Relaxed surfaces of Ca3Mg3Si2Al (P-62m)

Miller indices refer to the conventional cell with roughly a = 7.4 Å, c = 4.5 Å. A slab's termination, or an adsorbate's site, needn't be the most stable one. Unless it was free, the lattice is the bulk crystal's, which may come from another functional.

A (11-21) slab (3 Al, 9 Ca, 9 Mg and 6 Si atoms), relaxed in RPBE with the first 9 atoms held:
27
Lattice="8.7429 0 0 -0.7505 8.7106 0 0 0 22.2468" pbc="T T F"
Si 7.992 5.534 10.401
Si 4.828 8.438 10.401
Ca 6.363 2.806 10.593
Ca 2.25 6.581 10.593
Mg 3.216 1.091 11.133
Mg 0.811 3.297 11.133
Ca 7.828 8.532 11.461
Al 3.621 3.946 11.846
Mg 5.63 6.135 11.827
Si 5.66 2.798 7.627
Si 2.302 5.88 7.627
Ca 3.936 0.172 7.733
Ca -0.166 3.936 7.733
Mg 7.217 0.711 8.313
Mg 0.089 7.251 8.313
Mg 3.139 3.422 8.498
Ca 5.345 5.825 8.522
Al 1.209 1.317 8.991
Ca 5.449 0.46 13.434
Si 8.006 2.355 13.428
Ca -0.01 5.469 13.434
Si 1.659 8.179 13.428
Mg 5.763 3.872 13.972
Mg 3.363 6.075 13.972
Ca 2.183 2.379 14.176
Al 6.048 6.591 14.693
Mg 7.952 8.666 14.678

A (11-21) slab (3 Al, 9 Ca, 9 Mg and 6 Si atoms), relaxed in RPBE with the first 15 atoms held:
27
Lattice="8.7429 0 0 -0.7505 8.7106 0 0 0 22.2468" pbc="T T F"
Si 5.66 2.798 6.377
Si 2.302 5.88 6.377
Ca 3.936 0.172 6.483
Ca -0.166 3.936 6.483
Mg 7.217 0.711 7.063
Mg 0.089 7.251 7.063
Mg 3.139 3.422 7.248
Ca 5.345 5.825 7.272
Al 1.209 1.317 7.741
Si 7.992 5.534 9.151
Si 4.828 8.438 9.151
Ca 6.363 2.806 9.343
Ca 2.25 6.581 9.343
Mg 3.216 1.091 9.883
Mg 0.811 3.297 9.883
Ca 7.833 8.537 10.173
Mg 5.634 6.141 10.555
Al 3.603 3.927 10.712
Ca 5.442 0.468 12.181
Si 8.002 2.352 12.171
Ca -0.001 5.463 12.181
Si 1.656 8.174 12.171
Mg 5.773 3.877 12.739
Mg 3.367 6.084 12.739
Ca 2.161 2.355 12.963
Al 6.052 6.596 13.431
Mg 7.944 8.658 13.402

A (11-21) slab (3 Al, 9 Ca, 9 Mg and 6 Si atoms), relaxed in RPBE with the first 14 atoms held:
27
Lattice="8.7429 0 0 -0.7505 8.7106 0 0 0 22.2468" pbc="T T F"
Al 6.048 6.591 6.304
Mg 7.952 8.666 6.319
Ca 2.183 2.379 6.821
Mg 5.763 3.872 7.025
Mg 3.363 6.075 7.025
Ca 5.449 0.46 7.563
Si 8.006 2.355 7.569
Ca -0.01 5.469 7.563
Si 1.659 8.179 7.569
Al 3.621 3.946 9.151
Mg 5.63 6.135 9.17
Ca 7.828 8.532 9.536
Mg 3.216 1.091 9.864
Mg 0.811 3.297 9.864
Ca 6.367 2.827 10.313
Ca 2.27 6.587 10.313
Si 7.977 5.551 10.627
Si 4.846 8.424 10.627
Al 1.213 1.322 11.995
Mg 3.142 3.425 12.467
Ca 5.349 5.83 12.461
Mg 7.226 0.737 12.655
Mg 0.114 7.262 12.655
Ca 3.94 0.175 13.249
Ca -0.163 3.94 13.249
Si 5.664 2.81 13.318
Si 2.313 5.885 13.318

A (11-21) slab with H added as an adsorbate (3 Al, 9 Ca, 1 H, 9 Mg and 6 Si atoms), relaxed in RPBE with the first 14 atoms held:
28
Lattice="8.7429 0 0 -0.7505 8.7106 0 0 0 22.2468" pbc="T T F"
Al 6.048 6.591 6.304
Mg 7.952 8.666 6.319
Ca 2.183 2.379 6.821
Mg 5.763 3.872 7.025
Mg 3.363 6.075 7.025
Ca 5.449 0.46 7.563
Si 8.006 2.355 7.569
Ca -0.01 5.469 7.563
Si 1.659 8.179 7.569
Al 3.621 3.946 9.151
Mg 5.63 6.135 9.17
Ca 7.828 8.532 9.536
Mg 3.216 1.091 9.864
Mg 0.811 3.297 9.864
Ca 6.361 2.828 10.318
Ca 2.273 6.597 10.309
Si 4.838 8.413 10.645
Si 7.983 5.551 10.651
Al 1.201 1.341 11.994
Ca 5.351 5.815 12.433
Mg 3.154 3.4 12.462
Mg 0.088 7.3 12.634
Mg 7.207 0.756 12.658
Ca 3.923 0.187 13.234
Si 5.653 2.822 13.342
Ca -0.206 3.92 13.276
Si 2.262 5.884 13.307
H 3.257 6.508 14.353

A (11-21) slab with H added as an adsorbate (3 Al, 9 Ca, 1 H, 9 Mg and 6 Si atoms), relaxed in RPBE with the first 14 atoms held:
28
Lattice="8.7429 0 0 -0.7505 8.7106 0 0 0 22.2468" pbc="T T F"
Al 6.048 6.591 6.304
Mg 7.952 8.666 6.319
Ca 2.183 2.379 6.821
Mg 5.763 3.872 7.025
Mg 3.363 6.075 7.025
Ca 5.449 0.46 7.563
Si 8.006 2.355 7.569
Ca -0.01 5.469 7.563
Si 1.659 8.179 7.569
Al 3.621 3.946 9.151
Mg 5.63 6.135 9.17
Ca 7.828 8.532 9.536
Mg 3.216 1.091 9.864
Mg 0.811 3.297 9.864
Ca 6.367 2.845 10.313
Ca 2.275 6.56 10.36
Si 7.976 5.58 10.609
Si 4.845 8.419 10.656
Al 1.25 1.381 12
Mg 3.254 3.494 12.298
Ca 5.464 5.901 12.512
Mg 0.142 7.341 12.594
Mg 7.258 0.815 12.658
Ca -0.081 4.007 13.197
Ca 4.001 0.326 13.291
Si 5.744 2.915 13.342
Si 2.448 6.008 13.367
H 1.927 5.285 14.629

A (11-21) slab with H added as an adsorbate (3 Al, 9 Ca, 1 H, 9 Mg and 6 Si atoms), relaxed in RPBE with the first 15 atoms held:
28
Lattice="8.7429 0 0 -0.7505 8.7106 0 0 0 22.2468" pbc="T T F"
Si 5.66 2.798 6.377
Si 2.302 5.88 6.377
Ca 3.936 0.172 6.483
Ca -0.166 3.936 6.483
Mg 7.217 0.711 7.063
Mg 0.089 7.251 7.063
Mg 3.139 3.422 7.248
Ca 5.345 5.825 7.272
Al 1.209 1.317 7.741
Si 7.992 5.534 9.151
Si 4.828 8.438 9.151
Ca 6.363 2.806 9.343
Ca 2.25 6.581 9.343
Mg 3.216 1.091 9.883
Mg 0.811 3.297 9.883
Ca 7.845 8.541 10.186
Mg 5.627 6.148 10.543
Al 3.615 3.939 10.704
Si 7.995 2.346 12.145
Ca 5.463 0.443 12.181
Ca -0.033 5.475 12.194
Si 1.668 8.166 12.169
Mg 5.774 3.864 12.705
Mg 3.347 6.07 12.778
Ca 2.168 2.362 12.951
Mg 7.962 8.703 13.395
Al 6.007 6.683 13.495
H 6.906 5.249 13.762
